Relaxed point defects in Mg2WO5 (Cmcm)

Each is one defect in a periodic cell, named by the atoms that it adds and removes. Nearby atoms may have rearranged, and its site needn't be the most stable one. Unless it was free, the lattice is the bulk crystal's, which may come from another functional.

W in place of one Mg atom (Mg19O50W11, charge +3, atomic moments summing to 1 μB), loosely relaxed in r2SCAN:
80
Lattice="0 0 -10.0059 0 10.0615 0 9.5095 5.0308 0" pbc="T T T"
Mg 1.88 6.465 -9.461
Mg 7.629 11.493 -9.466
W 0.001 1.393 -9.434
Mg 5.649 6.445 -9.429
Mg 3.863 11.476 -9.427
O 1.806 1.851 -9.118
O 7.705 6.89 -9.123
O 9.507 12.222 -9.056
O 3.767 7.032 -9.049
O 5.745 12.061 -9.043
O 1.785 4.516 -8.836
O 5.671 4.581 -8.763
O 7.706 9.549 -8.835
O 3.845 9.61 -8.76
O 0.002 9.816 -8.697
O 0 2.696 -7.701
O 3.719 2.842 -7.646
O 5.791 7.859 -7.637
W 5.748 3.244 -7.504
W 1.946 3.327 -7.472
W 3.769 8.272 -7.503
W 7.569 8.351 -7.475
O 1.938 7.898 -7.437
W 0.004 8.174 -7.355
O 7.577 12.948 -7.435
O 1.945 4.637 -6.265
O 7.578 9.663 -6.266
O 5.662 4.577 -6.241
O 0.009 9.566 -6.175
O 3.843 9.608 -6.242
O 3.905 7.054 -5.953
O 5.605 12.081 -5.961
O 1.844 2.073 -5.944
O 7.668 7.1 -5.942
O 9.508 11.958 -5.925
Mg 0.002 1.386 -5.665
Mg 5.758 6.438 -5.559
Mg 1.985 6.522 -5.552
Mg 3.752 11.468 -5.555
Mg 7.524 11.548 -5.553
Mg 1.951 3.641 -4.418
Mg 5.666 3.606 -4.436
Mg 3.842 8.635 -4.436
Mg 7.56 8.67 -4.421
Mg -0.001 8.589 -4.345
O 0.001 3.083 -4.056
O 1.93 8.044 -4.09
O 7.578 13.073 -4.091
O 3.779 3.01 -4.025
O 5.733 8.043 -4.024
O 1.899 5.496 -3.775
O 7.599 10.526 -3.776
O 5.786 5.48 -3.748
O 9.503 5.475 -3.663
O 3.718 10.509 -3.746
W 9.507 6.921 -2.626
W 1.895 6.845 -2.521
W 5.67 6.799 -2.485
O 3.81 7.171 -2.503
W 3.831 11.828 -2.483
W 7.605 11.874 -2.522
O 5.695 12.198 -2.501
O 9.507 12.35 -2.542
O 1.856 2.234 -2.441
O 7.655 7.264 -2.439
O 1.819 5.499 -1.269
O 7.696 10.527 -1.271
O 5.708 5.462 -1.241
O 3.796 10.491 -1.24
O 0.001 0.487 -1.085
O 1.914 8.054 -0.966
O 7.593 13.084 -0.967
O 3.796 2.979 -0.901
O 5.714 8.012 -0.905
O 0.002 2.926 -0.821
Mg 1.936 3.634 -0.683
Mg 7.574 8.662 -0.682
Mg 9.507 13.593 -0.645
Mg 5.696 3.591 -0.55
Mg 3.812 8.619 -0.549

One interstitial Mg atom (Mg41O100W20, charge +2), relaxed in r2SCAN:
161
Lattice="7.6076 0 10.0059 -7.6076 -10.0615 0 3.8038 -10.0615 -10.0059" pbc="T T T"
O -1.89 -18.108 -9.056
O 3.765 -10.499 -8.768
O -3.788 -17.264 -7.509
O -0.005 -17.269 -7.501
W -1.895 -16.866 -7.505
O 1.899 -12.245 -7.502
W 0.001 -11.836 -7.502
W 3.799 -11.827 -7.503
O -1.895 -15.534 -6.242
O 1.857 -15.514 -6.236
O 0 -10.496 -6.242
O 3.772 -10.504 -6.231
O -1.899 -18.106 -5.952
O 3.822 -13.086 -5.964
O 1.886 -8.019 -5.981
O -0.005 -13.059 -5.941
Mg -1.905 -13.643 -5.592
Mg 1.904 -13.626 -5.577
Mg 3.799 -8.624 -5.569
Mg 0.006 -18.659 -5.548
Mg 0.052 -8.647 -5.527
Mg -1.912 -16.531 -4.426
Mg 1.912 -16.504 -4.411
Mg 0.004 -11.499 -4.426
Mg 3.819 -11.5 -4.42
Mg 1.904 -6.458 -4.425
O 0.006 -17.091 -4.067
O -1.905 -12.068 -4.052
O 1.911 -12.069 -4.067
O 5.733 -12.097 -4.086
O -0.002 -7.05 -4.082
O 3.795 -7.057 -4.069
O -1.932 -14.643 -3.765
O 1.913 -14.625 -3.758
O 0.023 -9.615 -3.752
O 7.613 -9.57 -3.752
O 1.908 -4.574 -3.762
O 3.823 -9.619 -3.749
W -0.001 -18.291 -2.49
O 1.904 -17.883 -2.483
W -5.711 -13.299 -2.519
W -1.896 -13.306 -2.522
W 1.902 -13.283 -2.502
W 5.699 -13.305 -2.483
O -3.808 -12.904 -2.493
O -0.006 -12.882 -2.507
O 3.811 -12.881 -2.498
W -0.002 -8.262 -2.508
W 3.803 -8.277 -2.5
O 1.9 -7.87 -2.5
O -1.901 -7.835 -2.523
O 5.703 -7.842 -2.494
O -3.788 -9.598 -1.277
O -0.058 -9.617 -1.262
O 7.626 -9.606 -1.262
O -1.848 -14.649 -1.248
O 1.895 -14.624 -1.246
O 5.73 -14.643 -1.241
O 3.804 -9.61 -1.239
O -1.904 -4.574 -1.244
O 1.833 -4.581 -1.248
O 5.712 -12.066 -0.954
O -0.011 -17.098 -0.911
O 3.807 -17.1 -0.922
O -5.684 -12.094 -0.914
O -1.925 -12.103 -0.916
O 1.893 -12.064 -0.94
O 0.009 -7.055 -0.928
O 3.798 -7.068 -0.913
O -3.794 -7.048 -0.944
Mg -3.802 -11.474 -0.697
Mg 1.905 -16.5 -0.582
Mg 5.716 -16.53 -0.575
Mg -0.016 -11.501 -0.588
Mg 3.802 -11.489 -0.579
Mg 7.613 -11.49 -0.568
Mg -1.897 -6.457 -0.586
Mg 1.919 -6.446 -0.588
Mg 5.675 -6.446 -0.585
Mg 0.016 -1.424 -0.581
Mg -1.881 -13.651 0.518
Mg -3.795 -8.608 0.53
Mg -0.049 -8.649 0.515
Mg 7.657 -8.645 0.521
Mg 1.878 -3.587 0.519
Mg 3.803 -18.676 0.581
Mg 1.902 -13.618 0.569
Mg 5.712 -13.641 0.586
Mg 3.802 -8.614 0.583
Mg -1.9 -3.566 0.587
O 3.811 -13.053 0.931
O 7.609 -13.054 0.935
O 1.848 -8.052 0.945
O 5.756 -8.05 0.948
O -0.016 -13.086 0.964
O -1.889 -8.034 0.971
O 9.491 -8.014 0.972
O 0.014 -3.021 0.959
O 3.803 -3.181 1.105
O 1.958 -15.5 1.235
O 5.713 -15.532 1.241
O -3.792 -10.542 1.158
O 0.028 -10.502 1.232
O 3.807 -10.49 1.237
O 7.61 -10.492 1.242
O -1.947 -5.454 1.23
O 2.191 -5.49 1.273
O 5.406 -5.489 1.274
W 1.97 -16.823 2.499
O 1.907 -12.234 2.498
O 5.708 -12.238 2.498
O -1.912 -12.134 2.506
W 0.009 -11.828 2.503
W 3.81 -11.834 2.493
O 3.803 -7.402 2.501
O 0.012 -7.003 2.498
O 7.596 -6.985 2.498
W 1.861 -6.932 2.499
W 5.753 -6.928 2.5
W -1.958 -6.771 2.503
Mg 3.802 -4.753 2.498
O 1.915 -2.061 2.497
W 3.806 -1.689 2.5
O 2.191 -5.49 3.724
O 5.413 -5.487 3.726
O 1.956 -15.507 3.772
O -3.798 -10.54 3.838
O 0.029 -10.503 3.778
O 3.811 -10.488 3.751
O 3.801 -3.184 3.888
O -0.011 -13.085 4.044
O -1.884 -8.032 4.03
O 3.807 -13.049 4.062
O 1.848 -8.051 4.054
O 5.76 -8.049 4.051
Mg 1.906 -13.623 4.416
Mg 3.805 -8.613 4.402
Mg -0.047 -8.65 4.501
Mg 1.883 -3.588 4.484
Mg 5.726 -3.583 4.479
Mg -0.014 -11.498 5.595
Mg 3.804 -11.484 5.561
Mg 1.916 -6.446 5.583
Mg 5.694 -6.442 5.584
Mg 3.803 -1.393 5.705
O 1.899 -12.066 5.945
O 0.01 -7.054 5.931
O 3.805 -7.056 5.898
O 5.68 -2.032 5.915
O 3.805 -9.6 6.229
O 1.849 -4.585 6.248
O 5.775 -4.58 6.247
O -0.046 -9.617 6.28
W 0 -8.254 7.522
W 3.806 -8.252 7.478
O 1.905 -7.849 7.496
W 5.712 -3.237 7.519
O 3.81 -2.841 7.498
O 7.608 -2.791 7.499
O 0.026 -9.595 8.776
O 5.716 -2.005 9.061

One Mg vacancy (Mg39O100W20, charge -2), loosely relaxed in r2SCAN:
159
Lattice="7.6076 0 10.0059 -7.6076 -10.0615 0 3.8038 -10.0615 -10.0059" pbc="T T T"
O -1.75 -18.037 -9.004
O 3.818 -10.531 -8.739
W -1.94 -16.908 -7.532
O 1.902 -12.236 -7.506
W 0.016 -11.856 -7.505
W 3.81 -11.808 -7.523
O -3.806 -17.179 -7.377
O 0.044 -17.229 -7.426
O -0.018 -10.502 -6.26
O -1.767 -15.547 -6.239
O 1.983 -15.537 -6.236
O 3.805 -10.52 -6.207
O -1.9 -18.123 -5.947
O 0.026 -13.066 -5.935
O 3.812 -13.078 -5.906
O 1.896 -8.061 -5.944
Mg 0.007 -18.671 -5.601
Mg -1.878 -13.687 -5.602
Mg 1.938 -13.658 -5.574
Mg -0.015 -8.6 -5.597
Mg 3.802 -8.626 -5.595
Mg -1.888 -16.537 -4.468
Mg 1.892 -6.469 -4.468
Mg 1.946 -16.55 -4.426
Mg 0.009 -11.492 -4.432
Mg 3.808 -11.521 -4.434
O 0.016 -17.11 -4.07
O -1.89 -12.09 -4.074
O -0.006 -7.036 -4.068
O 3.8 -7.049 -4.075
O 1.903 -12.078 -4.033
O 5.71 -12.085 -4.034
O -1.928 -14.655 -3.757
O 1.886 -14.656 -3.757
O -0.001 -9.605 -3.777
O 3.805 -9.623 -3.75
O 7.561 -9.617 -3.788
O 1.943 -4.589 -3.757
W 0.011 -18.342 -2.519
O 1.882 -18.021 -2.523
W -5.709 -13.305 -2.507
W -1.902 -13.311 -2.508
W 1.901 -13.329 -2.49
W 5.714 -13.33 -2.491
O 3.806 -12.97 -2.485
O -3.801 -12.888 -2.5
O -0.006 -12.909 -2.496
W -0.007 -8.264 -2.511
W 3.811 -8.264 -2.514
O -1.897 -7.858 -2.51
O 1.9 -7.873 -2.507
O 5.702 -7.86 -2.514
O -0.01 -9.614 -1.256
O 7.571 -9.639 -1.266
O 3.804 -16.967 -1.16
O 1.843 -14.659 -1.23
O 5.775 -14.664 -1.233
O -1.9 -14.649 -1.242
O -3.757 -9.637 -1.249
O 3.81 -9.601 -1.233
O -1.902 -4.588 -1.244
O 1.901 -4.585 -1.245
O 0.005 -17.115 -0.966
O -3.805 -7.057 -0.957
O -5.716 -12.081 -0.943
O -1.902 -12.088 -0.938
O 1.91 -12.078 -0.943
O 5.698 -12.089 -0.935
O 0.004 -7.041 -0.949
O 3.805 -7.037 -0.949
Mg -3.805 -11.517 -0.583
Mg 0.002 -11.506 -0.594
Mg 3.806 -11.486 -0.574
Mg 7.609 -11.52 -0.588
Mg -1.902 -6.478 -0.572
Mg 1.906 -6.479 -0.579
Mg 5.709 -6.476 -0.576
Mg 1.945 -16.571 -0.535
Mg 5.663 -16.573 -0.537
Mg 0.007 -1.388 -0.524
Mg 7.554 -8.658 0.535
Mg -3.748 -8.65 0.55
Mg -1.903 -13.659 0.576
Mg 1.906 -13.662 0.582
Mg 5.706 -13.662 0.583
Mg 0.001 -8.628 0.577
Mg 3.808 -8.613 0.587
Mg -1.883 -3.606 0.583
Mg 1.891 -3.611 0.579
O 0.004 -13.092 0.928
O 3.804 -13.066 0.926
O 7.614 -13.09 0.94
O 1.899 -8.059 0.913
O -1.888 -8.043 0.93
O 5.706 -8.037 0.928
O 3.798 -3.024 0.933
O 9.346 -7.976 1.008
O 0.005 -3.05 0.958
O -3.785 -10.523 1.232
O -0.011 -10.53 1.212
O 7.585 -10.528 1.227
O -1.907 -5.484 1.238
O 1.922 -5.494 1.233
O 5.708 -5.475 1.243
O 2.002 -15.525 1.252
O 5.598 -15.523 1.251
O 3.819 -10.512 1.254
O -1.904 -12.276 2.489
O 1.901 -12.267 2.494
O 5.712 -12.278 2.506
W -0.004 -11.86 2.491
W 3.811 -11.873 2.5
O 3.801 -7.265 2.472
O 0.016 -7.249 2.492
W -1.921 -6.817 2.517
W 1.905 -6.841 2.495
W 5.722 -6.81 2.515
W 9.546 -6.846 2.478
O 1.91 -2.183 2.505
W 3.795 -1.795 2.498
O 7.555 -7.164 2.602
O -3.78 -10.508 3.746
O 0.009 -10.5 3.712
O 1.77 -15.544 3.767
O 3.8 -10.534 3.763
O 1.916 -5.495 3.753
O 5.608 -5.468 3.771
O 1.923 -8.066 4.048
O -0.015 -13.063 4.069
O 3.804 -13.105 4.055
O -1.885 -8.061 4.056
O 5.676 -8.048 4.084
O 3.794 -3.007 4.071
Mg 1.882 -13.684 4.41
Mg 0.014 -8.601 4.436
Mg 3.803 -8.639 4.42
Mg 1.884 -3.608 4.423
Mg 5.693 -3.591 4.431
Mg 0 -11.466 5.565
Mg 3.811 -11.518 5.577
Mg 1.881 -6.486 5.573
Mg 5.685 -6.476 5.583
Mg 3.795 -1.436 5.575
O 1.901 -12.082 5.936
O 0.014 -7.067 5.906
O 3.789 -7.054 5.949
O 5.702 -2.012 5.945
O 0.007 -9.597 6.167
O 3.848 -9.632 6.234
O 1.921 -4.595 6.245
O 5.694 -4.583 6.246
W -0.001 -8.311 7.549
W 3.789 -8.288 7.498
O 1.925 -7.969 7.5
W 5.713 -3.24 7.508
O 7.611 -2.879 7.481
O 3.812 -2.837 7.522
O -0.004 -9.662 8.679
O 5.727 -2.02 9.069
